Relaxed surfaces of LuTaHfO6 (P21/c)

Miller indices refer to the conventional cell with roughly a = 5.3 Å, b = 14.8 Å, c = 5.6 Å, beta = 90.3°. A slab's termination, or an adsorbate's site, needn't be the most stable one. Unless it was free, the lattice is the bulk crystal's, which may come from another functional.

A (011) slab (8 Hf, 8 Lu, 48 O and 8 Ta atoms), relaxed in r2SCAN:
72
Lattice="5.2462 0 0 -0.0058 15.9403 0 0 0 25.7541" pbc="T T F"
O 0.058 15.364 7.61
O 2.558 7.442 7.666
O 3.241 10.088 8.45
Hf 0.906 0.854 8.537
O 0.155 5.072 8.467
Ta 1.89 8.82 8.639
O 2.486 12.974 8.555
O 4.786 2.285 8.676
Lu 3.996 6.462 9
Lu 4.01 14.459 8.98
O 2.725 0.201 9.178
O 0.079 8.189 9.157
O 2.074 2.604 9.525
O 0.839 10.644 9.516
Hf 0.884 4.221 9.995
Ta 1.764 12.309 10.071
O 5.212 0.27 10.207
Ta 3.666 1.751 10.198
O 2.696 8.284 10.249
Hf 4.351 9.777 10.195
O 2.554 5.448 10.27
O 0.131 13.36 10.264
O 3.324 11.379 10.897
O 4.475 3.345 11.026
O 5.085 5.86 11.072
O 2.694 13.838 11.097
O 3.051 0.969 11.846
Lu 1.225 7.467 11.88
O 4.867 8.903 11.907
Lu 1.325 15.504 11.891
O 1.901 3.934 12.123
Ta 3.558 5 12.052
Hf 4.289 12.926 12.113
O 0.808 11.752 12.167
O 3.026 6.611 12.818
O 4.836 14.637 12.833
O 0.404 1.303 12.922
O 2.215 9.33 12.936
Hf 0.951 3.015 13.641
O 4.432 4.189 13.587
O 3.34 12.006 13.631
Ta 1.682 10.94 13.702
O 0.373 7.037 13.847
Lu 3.916 0.436 13.863
Lu 4.015 8.473 13.874
O 2.189 14.971 13.908
O 2.547 2.102 14.658
O 0.156 10.081 14.682
O 0.766 12.595 14.728
O 1.916 4.562 14.858
O 5.109 2.58 15.49
O 2.544 7.656 15.505
O 2.687 10.492 15.484
O 0.028 15.67 15.547
Hf 0.89 6.163 15.559
Ta 1.575 14.189 15.556
Ta 3.476 3.632 15.683
Hf 4.356 11.719 15.76
O 4.401 5.296 16.238
O 3.167 13.336 16.23
O 5.162 7.752 16.597
O 2.516 15.74 16.577
Lu 1.231 1.481 16.775
Lu 1.245 9.478 16.754
Ta 3.35 7.12 17.115
O 0.455 13.655 17.078
O 2.755 2.966 17.199
Hf 4.335 15.086 17.217
O 1.999 5.852 17.304
O 5.085 10.868 17.287
O 5.182 0.576 18.144
O 2.682 8.499 18.088

A (001) slab (8 Hf, 8 Lu, 48 O and 8 Ta atoms), relaxed in r2SCAN:
72
Lattice="5.2462 0 0 0 14.8643 0 0 0 25.7964" pbc="T T F"
O 0.36 6.061 7.725
O 2.55 13.491 7.716
O 5.012 1.303 7.755
O 2.438 8.792 7.831
O 2.591 3.376 8.004
O 0.404 11.091 7.967
Hf 3.997 12.398 8.368
Lu 4.125 7.375 8.464
Ta 3.934 2.293 8.827
Hf 1.339 4.838 8.849
Lu 1.246 14.771 8.854
Ta 1.507 9.897 8.96
O 3.07 11.052 9.44
O 4.937 3.777 9.535
O 2.924 5.971 9.462
O 5.204 8.822 9.573
O 4.798 13.639 9.574
O 2.773 1.127 9.741
O 0.071 1.33 10.466
O 0.182 6.045 10.474
O 2.469 8.846 10.551
O 2.125 13.56 10.65
O 2.282 3.853 10.709
O 0.622 11.066 10.804
Ta 3.866 5.05 11.061
Hf 4.09 9.906 11.113
Lu 3.879 14.765 11.362
Hf 1.118 2.492 11.721
Lu 1.265 7.473 11.744
Ta 1.515 12.354 11.916
O 4.658 3.692 12.213
O 3.092 6.235 12.246
O 3.173 11.305 12.282
O 4.797 8.623 12.382
O 2.613 1.343 12.489
O 0.015 13.446 12.547
O 5.226 1.419 13.249
O 2.627 13.521 13.307
O 0.443 6.241 13.415
O 2.067 3.559 13.514
O 2.148 8.629 13.551
O 0.582 11.172 13.583
Ta 3.726 2.51 13.88
Lu 3.975 7.392 14.053
Hf 4.123 12.373 14.075
Lu 1.362 0.1 14.434
Hf 1.15 4.958 14.683
Ta 1.374 9.814 14.736
O 4.619 3.798 14.993
O 3.115 1.305 15.147
O 2.958 11.012 15.087
O 2.771 6.018 15.245
O 5.059 8.819 15.322
O 5.17 13.534 15.33
O 2.468 13.737 16.055
O 0.442 1.225 16.222
O 0.036 6.042 16.223
O 2.316 8.894 16.335
O 0.304 11.087 16.262
O 2.17 3.812 16.356
Ta 3.733 4.967 16.837
Lu 3.994 0.093 16.943
Hf 3.901 10.026 16.947
Ta 1.307 12.571 16.97
Lu 1.115 7.489 17.332
Hf 1.243 2.466 17.428
O 4.836 3.773 17.829
O 2.65 11.489 17.792
O 2.802 6.073 17.965
O 0.228 13.562 18.041
O 2.691 1.373 18.08
O 4.88 8.803 18.071

A (13-1) slab (16 Hf, 16 Lu, 96 O and 16 Ta atoms), relaxed in r2SCAN:
144
Lattice="7.785 0 0 -2.8092 18.8789 0 0 0 27.7785" pbc="T T F"
O 0.942 13.576 7.536
O 1.122 16.709 8.075
O 0.736 4.025 8.204
O 2.048 0.208 8.417
O 3.614 3.042 8.533
O -0.272 6.478 8.584
O 3.587 12.469 8.623
O 3.87 15.711 8.557
O 0.475 9.394 8.716
O -1.402 12.63 8.933
O 3.007 18.669 8.932
Hf 4.787 13.924 9.047
O -1.099 15.152 9.01
Ta 0.319 13.74 9.127
Hf -0.66 17.208 9.104
Lu 3.941 1.074 9.157
Ta 6.998 4.479 9.235
O 2.495 6.161 9.192
Ta 1.019 7.656 9.233
O 2.919 8.631 9.159
O 6.436 2.724 9.275
Ta 2.539 16.825 9.264
Hf 2.324 4.071 9.444
Lu 0.04 0.891 9.47
Lu 2.639 10.813 9.463
Lu -1.134 10.599 9.615
Hf 4.298 7.22 9.716
O 5.309 5.433 9.905
O 5.703 8.571 10.043
O 0.874 11.93 9.973
O 1.713 14.807 10.134
O -2.279 17.788 10.141
O 1.696 2.214 10.404
O 0.766 17.691 10.372
O 0.335 4.608 10.719
O 4.532 11.081 10.716
O 0.624 7.764 11.036
O 4.704 14.167 11.028
O 4.139 1.447 11.292
O 3.094 16.74 11.256
O 7.087 0.909 11.534
O 3.185 4.159 11.454
O 3.879 7.019 11.643
O -0.654 10.391 11.647
O -0.369 13.468 11.728
O 2.228 10.279 11.833
Hf 2.743 14.817 11.956
Lu 6.385 8.418 12.127
Hf 0.692 11.759 12.105
Ta 2.386 1.998 12.192
O -1.211 16.244 12.182
Lu 4.842 17.753 12.182
Ta 4.574 5.18 12.251
O 2.616 12.742 12.293
O 5.902 3.741 12.376
O 1.911 0.263 12.514
Ta 3.979 11.291 12.46
Ta -1.757 14.515 12.518
Lu 0.755 17.519 12.55
Hf 5.675 1.692 12.618
O 6.3 6.25 12.569
Lu 2.137 8.165 12.605
Hf 0.034 4.872 12.71
O 4.611 9.481 13.018
O 1.381 15.539 13.144
O 1.066 3.067 13.209
O 1.439 6.132 13.159
O 5.338 12.375 13.271
O 4.291 15.15 13.335
O 2.545 18.62 13.397
O 3.765 2.255 13.651
O 0.191 8.745 13.76
O 4.062 5.35 14.019
O 0.488 11.84 14.128
O -1.1 14.354 14.382
O 4.939 17.824 14.443
O 6.7 1.72 14.508
O 2.814 7.963 14.619
O 3.188 11.028 14.569
O 0.064 17.435 14.635
O -0.358 4.615 14.761
Hf 4.22 9.223 15.068
Lu 2.116 5.93 15.174
O 5.739 7.846 15.21
Hf -1.421 12.404 15.161
Lu 0.69 15.456 15.229
Ta 0.274 2.804 15.319
O 2.343 13.832 15.264
Ta 3.201 18.459 15.26
O 6.137 10.354 15.403
O 1.638 1.353 15.485
Ta -0.321 8.915 15.527
Ta 1.867 12.098 15.586
Lu 4.388 15.221 15.596
O 2.656 16.73 15.597
Hf 3.561 2.336 15.674
Lu 5.654 5.678 15.652
Hf -1.299 18.157 15.822
O 2.025 3.816 15.945
O 4.623 0.627 16.051
O 4.908 3.704 16.132
O 0.375 7.077 16.136
O 4.951 13.186 16.244
O 1.068 9.937 16.324
O 0.115 12.648 16.486
O -1.65 16.234 16.523
O 3.63 6.331 16.742
O 4.526 18.807 16.751
O -0.279 3.014 17.062
O 3.919 9.487 17.06
O 2.558 11.881 17.375
O 0.678 15.283 17.406
O 3.723 15.186 17.637
O -0.269 18.168 17.644
O 6.335 5.524 17.735
O 3.379 2.166 17.805
O -1.055 8.662 17.873
Hf -0.044 6.876 18.062
Lu 5.387 3.496 18.164
Lu 1.614 3.282 18.316
Hf 1.929 10.024 18.335
Lu 4.214 13.204 18.308
Ta 3.235 6.439 18.546
Ta 5.04 9.617 18.544
O 5.603 11.371 18.503
Ta -1.094 16.149 18.514
O 1.335 5.465 18.619
O 1.759 7.934 18.586
Lu 0.312 13.021 18.622
Hf 7.251 0.171 18.731
Ta 3.935 0.355 18.651
Hf 2.105 15.766 18.675
O 5.656 1.465 18.846
O -1.563 14.305 18.846
O 2.544 17.822 18.768
O 3.779 4.702 19.063
O 0.667 1.627 19.155
O 4.525 7.617 19.195
O 0.639 11.053 19.246
O -2.426 17.263 19.222
O 2.206 13.887 19.362
O 3.518 10.071 19.574
O 0.322 16.265 19.703
O 3.312 0.519 20.243

A (131) slab (16 Hf, 16 Lu, 96 O and 16 Ta atoms), relaxed in r2SCAN:
144
Lattice="7.7929 0 0 2.8142 18.8717 0 0 0 27.3363" pbc="T T F"
O 4.871 11.432 7.661
O 6.844 0.982 7.98
O 2.19 7.275 8.251
O 1.59 10.445 8.262
O 6 14.039 8.296
O 5.418 16.787 8.258
O 8.612 17.114 8.261
O 6.11 4.257 8.422
O 1.144 4.572 8.383
O 3.093 14.058 8.526
Lu 6.491 11.909 8.718
O 3.654 0.923 8.789
Hf 8.766 8.739 8.874
Lu 3.276 11.662 8.863
Ta 4.699 15.144 8.899
O 6.777 9.566 9.016
Lu 5.305 2.336 9.123
O 3.546 3.705 9.12
Hf 2.786 5.616 9.135
O 7.099 6.996 9.067
Ta 10.041 18.422 9.053
Hf 6.844 17.853 9.158
Lu 1.881 2.361 9.337
Hf 9.195 15.182 9.262
O 2.982 16.489 9.334
Ta 7.388 5.048 9.399
Ta 5.497 8.283 9.646
O 8.414 13.22 9.658
O 0.986 0.347 9.843
O 4.038 9.437 9.784
O 4.487 6.59 9.89
O 7.491 15.92 10.131
O 8.66 18.854 10.248
O 7.828 3.215 10.272
O 5.065 12.189 10.284
O 1.554 5.749 10.707
O 9.056 8.929 10.793
O 4.914 15.174 10.793
O 2.414 11.658 11.148
O 6.127 17.774 11.073
O 9.726 14.681 11.225
O 5.355 2.564 11.316
O 6.543 5.181 11.286
O 2.563 2.187 11.453
O 5.884 8.201 11.466
Ta 8.836 12.831 11.537
O 7.417 11.5 11.71
Lu 3.101 9.579 11.814
Ta 6.722 15.972 11.905
Lu 1.725 0.137 11.985
O 2.928 17.565 11.99
Hf 5.042 6.279 12.064
Hf 5.532 12.491 12.14
O 6.993 14.039 12.115
Hf 7.192 3.258 12.212
Hf 3.419 15.696 12.213
O 3.649 4.777 12.263
Lu 7.617 9.381 12.314
O 3.228 7.382 12.376
Lu 8.931 18.843 12.406
O 7.716 1.393 12.473
Ta 3.912 2.857 12.589
Ta 1.787 6.081 12.615
O 4.789 10.64 12.782
O 8.132 16.782 12.801
O 8.186 7.239 12.998
O 4.061 13.64 12.991
O 0.887 4.349 13.075
O 5.232 16.313 13.113
O 4.316 0.957 13.212
O 1.604 9.917 13.392
O 9.159 13.053 13.564
O 5.705 3.431 13.772
O 5.467 6.567 13.944
O 2.755 15.527 14.125
O 1.839 0.171 14.223
O 3.01 2.844 14.346
O 6.678 9.245 14.338
O 6.184 12.135 14.261
O 9.546 18.573 14.535
O 2.282 5.844 14.554
Ta 5.284 10.402 14.722
Ta 3.159 13.627 14.748
O 7.149 15.09 14.863
Lu 8.748 16.512 14.93
Lu 7.247 7.102 15.022
O 3.843 9.102 14.96
Hf 3.652 0.788 15.124
O 3.422 11.707 15.074
Hf 7.673 13.226 15.125
O 7.871 2.444 15.221
Hf 1.539 3.992 15.196
Hf 2.03 10.205 15.272
O 6.958 17.79 15.347
Ta 0.35 0.512 15.431
Lu 5.347 16.347 15.351
Lu 3.971 6.905 15.523
O 7.448 4.984 15.626
Ta 6.028 3.652 15.799
O 8.98 8.283 15.87
O 4.508 14.297 15.883
O 9.509 13.92 16.02
O 5.138 1.803 16.112
O 8.322 11.303 16.051
O 4.657 4.826 16.188
O 3.759 17.582 16.263
O 2.158 1.31 16.544
O 5.808 7.555 16.543
O 5.517 10.735 16.63
O 2.007 4.294 17.052
O 7.036 13.269 17.064
O 9.019 16.502 17.089
O 7.373 0.564 17.206
O 2.584 9.894 17.446
O 6.085 16.137 17.493
O 3.033 7.047 17.552
O 6.45 3.263 17.678
Ta 1.574 8.201 17.69
Ta 7.477 11.436 17.937
Lu 5.19 14.122 17.999
O 6.904 18.866 18.002
Hf 5.669 1.302 18.075
Hf 4.285 10.867 18.201
O 3.525 12.779 18.217
Lu 9.559 14.147 18.214
Hf 3.041 17.503 18.179
O 8.088 6.918 18.321
O 7.765 9.488 18.269
Ta 7.637 16.933 18.283
Ta 2.373 1.34 18.437
Lu 3.796 4.822 18.473
Hf 6.098 7.744 18.462
O 3.417 15.561 18.547
Lu 8.373 4.575 18.618
O 3.979 2.426 18.811
O 8.754 12.227 18.915
O 1.071 2.445 19.041
O 5.927 11.912 18.953
O 5.481 6.039 19.074
O 4.881 9.209 19.085
O 9.067 18.242 19.076
O 4.467 18.568 19.078
O 8.02 15.502 19.356
O 2.2 5.052 19.675

A (13-1) slab (16 Hf, 16 Lu, 96 O and 16 Ta atoms), relaxed in r2SCAN:
144
Lattice="7.785 0 0 -2.8092 18.8789 0 0 0 27.1387" pbc="T T F"
O 0.524 0.098 7.709
O 4.772 6.317 7.926
O 6.627 2.59 8.072
O -0.036 5.585 8.11
O 0.883 11.649 8.247
O 0.133 14.881 8.198
O 0.443 18.013 8.253
O 3.754 8.716 8.364
O 4.517 11.548 8.436
O 2.373 2.123 8.517
Hf 6.594 0.734 8.727
Lu 0.643 3.714 8.718
O -1.195 8.628 8.779
O 2.978 14.898 8.753
Hf 1.328 16.249 8.777
O 3.326 17.426 8.819
Ta 1.925 0.318 8.912
O 2.669 5.006 8.899
Ta 3.253 6.828 8.998
Lu -0.639 13.046 8.99
Lu 4.323 3.322 9.079
Hf 6.422 6.528 9.061
Ta 5.021 9.892 9.131
Lu 2.711 12.568 9.24
Hf 0.631 9.902 9.355
Ta 4.437 15.981 9.552
O 4.917 1.335 9.695
O 1.618 7.823 9.67
O 5.41 14.318 9.764
O -1.766 17.078 9.813
O -1.052 10.953 9.853
O 5.874 4.598 10.007
O 0.194 0.966 10.08
O 2.189 10.703 10.206
O 4.487 6.949 10.391
O 0.906 13.506 10.461
O 1.215 16.486 10.771
O 2.567 0.148 10.857
O 0.577 3.803 10.871
O 4.595 9.833 10.938
O 3.502 3.254 11.095
O -0.49 6.445 11.089
O 3.603 12.714 11.258
O 0.242 9.286 11.371
O 3.927 15.851 11.364
Lu 4.217 1.302 11.712
Hf -0.753 17.188 11.653
Ta 6.601 4.417 11.775
Ta 0.924 7.551 11.809
O 2.324 6.086 11.864
O -1.255 12.67 11.936
Hf 4.982 13.903 11.889
O 3.018 18.584 11.905
O 6.143 2.638 12.094
O -0.925 15.179 12.087
Lu -0.053 1.056 12.243
Hf 2.106 4.114 12.187
Lu -1.453 10.461 12.163
Lu 2.889 10.734 12.199
Ta 0.445 13.744 12.245
Hf 4.251 7.274 12.393
Ta 2.412 16.896 12.372
O 2.64 8.53 12.526
O 5.214 5.362 12.77
O 1.22 12.051 12.792
O -2.122 17.968 12.785
O 1.742 2.118 13.023
O 5.6 8.498 12.986
O 1.879 14.852 13.019
O 0.755 17.511 13.115
O 0.225 4.602 13.255
O 4.579 11.311 13.532
O 0.397 7.568 13.607
O 4.75 14.277 13.884
O 4.221 1.368 14.024
O 3.097 4.027 14.12
O 3.234 16.761 14.115
O -0.624 10.381 14.153
O 3.755 6.828 14.346
O 7.098 0.911 14.353
O -0.238 13.517 14.369
O 2.336 10.349 14.613
Hf 0.725 11.605 14.746
Ta 2.564 1.983 14.767
Ta 4.531 5.135 14.894
Lu 2.087 8.145 14.94
Lu 5.029 17.823 14.896
Lu 6.429 8.418 14.976
Hf 2.87 14.765 14.952
O -1.167 16.241 15.045
O 5.901 3.7 15.052
O 1.958 0.295 15.234
Hf -0.006 4.976 15.25
O 6.23 6.209 15.203
Ta 4.052 11.328 15.33
O 2.652 12.793 15.275
Ta -1.625 14.462 15.364
Lu 0.759 17.577 15.426
Hf 5.729 1.691 15.486
O 1.049 3.028 15.775
O 4.734 9.593 15.768
O 1.373 6.165 15.88
O 1.474 15.625 16.044
O 5.466 12.434 16.05
O 0.381 9.046 16.201
O 4.399 15.076 16.268
O 2.409 18.731 16.282
O 3.761 2.393 16.368
O 4.07 5.373 16.678
O 0.489 11.93 16.748
O 2.786 8.176 16.932
O -0.898 14.281 17.132
O 4.782 17.913 17.058
O 6.742 1.801 17.326
O 6.028 7.925 17.285
O -0.434 4.561 17.375
O 0.059 17.544 17.444
O 3.358 11.056 17.469
Ta 0.539 2.898 17.587
Hf 4.345 8.977 17.784
Lu 2.264 6.31 17.899
Ta -0.045 8.987 18.008
Lu 5.615 5.833 18.148
Ta 1.723 12.051 18.141
Hf -1.446 12.351 18.077
Lu 0.653 15.557 18.06
O 2.307 13.873 18.239
Ta 3.051 18.561 18.226
O 1.65 1.453 18.32
Hf 3.648 2.63 18.361
O 1.998 3.981 18.386
O 6.171 10.251 18.36
Lu 4.332 15.165 18.42
Hf -1.618 18.145 18.412
O 2.603 16.756 18.622
O 0.458 7.331 18.703
O 1.222 10.163 18.775
O 4.532 0.866 18.885
O 4.843 3.998 18.941
O 4.093 7.23 18.892
O 5.012 13.294 19.028
O -1.651 16.289 19.066
O 0.204 12.562 19.212
O 4.451 18.781 19.43

A (001) slab (12 Hf, 12 Lu, 72 O and 12 Ta atoms), relaxed in r2SCAN with the first 48 atoms held:
108
Lattice="5.2462 0 0 0 14.8643 0 0 0 31.5536" pbc="T T F"
O 4.614 3.638 12.167
O 3.14 11.319 12.191
O 3.082 6.172 12.291
O 4.768 8.589 12.293
O 2.825 1.42 12.419
O 5.135 13.399 12.368
O 0.106 1.465 13.428
O 2.416 13.444 13.377
O 0.472 6.275 13.504
O 2.159 8.692 13.506
O 2.1 3.545 13.605
O 0.626 11.227 13.629
Ta 3.743 2.449 13.919
Hf 4.083 12.38 13.92
Lu 3.975 7.439 14.027
Lu 1.263 0.007 14.648
Hf 1.154 4.948 14.755
Ta 1.495 9.881 14.756
O 4.611 3.794 15.046
O 3.137 10.977 15.07
O 3.079 1.26 15.169
O 5.132 8.897 15.247
O 4.765 13.708 15.171
O 2.822 6.012 15.298
O 0.103 5.967 16.307
O 2.413 8.852 16.256
O 0.469 1.157 16.382
O 2.156 13.604 16.384
O 2.097 3.887 16.484
O 0.623 11.07 16.508
Ta 3.74 4.983 16.798
Hf 4.08 9.917 16.799
Lu 3.972 14.857 16.906
Lu 1.26 7.425 17.526
Hf 1.151 2.484 17.633
Ta 1.492 12.415 17.634
O 4.608 3.638 17.924
O 3.134 11.319 17.949
O 3.076 6.172 18.048
O 4.762 8.589 18.05
O 5.129 13.399 18.125
O 2.819 1.42 18.176
O 2.41 13.444 19.134
O 0.1 1.465 19.185
O 0.466 6.275 19.261
O 2.153 8.692 19.263
O 2.094 3.545 19.362
O 0.62 11.227 19.386
O 5.042 1.441 7.672
O 2.509 13.531 7.658
O 0.25 6.127 7.765
O 2.351 8.833 7.751
O 2.46 3.495 7.852
O 0.352 11.118 7.904
Hf 3.941 12.416 8.299
Lu 3.967 7.441 8.444
Ta 3.829 2.429 8.606
Lu 1.228 14.849 8.806
Hf 1.24 4.906 8.869
Ta 1.437 9.929 8.907
O 3.022 11.062 9.38
O 4.797 13.678 9.442
O 4.836 3.771 9.482
O 2.863 5.986 9.486
O 5.133 8.849 9.491
O 2.893 1.159 9.579
O 0.162 5.987 10.532
O 2.433 8.808 10.468
O 0.304 1.231 10.563
O 2.13 13.591 10.615
O 2.217 3.834 10.684
O 0.586 11.05 10.77
Hf 4.047 9.892 11.047
Ta 3.816 5.002 11.065
Lu 3.923 14.809 11.201
Hf 1.161 2.475 11.825
Lu 1.272 7.446 11.759
Ta 1.479 12.385 11.865
Ta 3.755 2.479 19.689
Hf 4.074 12.389 19.729
Lu 3.963 7.418 19.795
Lu 1.312 0.056 20.352
Hf 1.188 4.972 20.506
Ta 1.419 9.862 20.488
O 4.648 3.815 20.783
O 3.105 1.273 20.939
O 3.018 11.03 20.869
O 5.073 8.877 21.022
O 4.931 13.634 20.991
O 2.802 6.057 21.086
O 2.342 13.705 21.975
O 0.438 1.186 22.111
O 0.101 6.015 22.063
O 2.372 8.879 22.068
O 0.398 11.093 22.072
O 2.212 3.803 22.174
Ta 3.797 4.935 22.646
Lu 4.006 0.016 22.748
Hf 3.994 9.959 22.685
Ta 1.406 12.435 22.948
Lu 1.268 7.423 23.11
Hf 1.293 2.448 23.255
O 4.883 3.746 23.649
O 2.775 11.37 23.702
O 2.883 6.032 23.802
O 4.984 8.738 23.789
O 2.725 1.333 23.895
O 0.192 13.423 23.882

A (011) slab (12 Hf, 12 Lu, 72 O and 12 Ta atoms), relaxed in r2SCAN with the first 50 atoms held:
108
Lattice="5.2462 0 0 -0.0058 15.9403 0 0 0 31.1227" pbc="T T F"
O 4.768 8.83 11.895
Ta 3.746 5.015 12.03
Hf 4.083 12.953 12.043
O 2.103 3.88 12.132
O 0.626 11.772 12.188
O 4.765 14.643 12.73
O 3.082 6.576 12.766
O 0.475 1.297 13.024
O 2.159 9.364 12.989
O 4.614 4.168 13.566
O 3.137 12.06 13.622
Hf 1.157 2.987 13.711
Ta 1.495 10.925 13.725
Lu 3.977 0.401 13.932
O 0.472 7.11 13.859
Lu 3.975 8.384 13.927
O 2.156 14.985 13.899
O 5.132 10.185 14.538
O 2.825 2.191 14.602
O 2.1 4.601 14.94
O 0.623 12.666 14.929
O 0.106 2.597 15.526
Hf 1.154 6.324 15.506
O 2.413 10.507 15.495
Ta 1.492 14.327 15.494
Ta 3.743 3.692 15.629
O 2.822 7.512 15.628
Hf 4.08 11.696 15.617
O 5.129 15.422 15.596
O 4.611 5.354 16.194
O 3.134 13.419 16.183
O 2.41 15.829 16.521
O 0.103 7.835 16.585
Lu 1.263 1.678 17.19
O 3.079 3.035 17.224
Lu 1.26 9.635 17.195
O 4.762 10.91 17.263
Ta 3.74 7.095 17.398
Hf 4.077 15.032 17.412
O 2.097 5.959 17.501
O 0.62 13.852 17.557
O 4.765 0.782 18.099
O 3.076 8.655 18.134
O 0.469 3.377 18.392
O 2.153 11.444 18.357
O 4.608 6.247 18.934
O 3.131 14.139 18.991
Hf 1.151 5.067 19.08
Ta 1.489 13.004 19.093
O 0.466 9.189 19.228
O 2.547 7.394 7.648
O 0.035 15.301 7.583
O 3.181 10.058 8.428
Hf 0.866 0.814 8.498
O 0.274 5.04 8.48
O 2.354 12.947 8.535
O 4.681 2.166 8.563
Ta 1.853 8.775 8.607
Lu 4.06 6.418 8.905
Lu 3.913 14.429 8.89
O 0.028 8.184 9.114
O 2.674 0.163 9.204
O 2.045 2.56 9.506
O 0.767 10.593 9.517
Hf 1.038 4.247 10.031
Ta 1.613 12.288 10.045
O 5.19 0.26 10.188
Ta 3.671 1.746 10.182
O 2.742 5.4 10.24
O 2.647 8.261 10.229
Hf 4.271 9.759 10.208
O 5.18 13.267 10.182
O 4.589 3.322 10.949
O 3.178 11.345 10.876
O 0.011 5.87 11.089
O 2.5 13.827 11.075
O 3.08 0.965 11.843
Lu 1.253 7.545 11.887
Lu 1.294 15.574 11.857
Lu 3.981 10.474 19.235
O 2.16 1.114 19.28
Lu 3.941 2.445 19.266
O 2.734 4.192 20.048
O 5.223 12.15 20.034
O 2.057 6.674 20.247
O 0.645 14.698 20.173
Ta 1.57 0.334 20.941
O 0.05 1.819 20.935
O 0.054 4.752 20.94
Hf 0.964 8.261 20.915
O 2.588 9.759 20.894
O 2.493 12.62 20.883
Ta 3.622 5.731 21.078
Hf 4.197 13.773 21.092
O 4.467 7.427 21.606
O 3.19 15.459 21.617
O 2.567 1.916 21.919
O 5.206 9.836 22.009
Lu 1.322 3.59 22.233
Lu 1.174 11.602 22.218
Ta 3.381 9.245 22.515
Hf 4.374 1.265 22.625
O 2.881 5.072 22.587
O 4.96 12.98 22.643
O 0.554 15.853 22.56
O 2.054 7.962 22.694
O 5.2 2.719 23.54
O 2.687 10.626 23.475
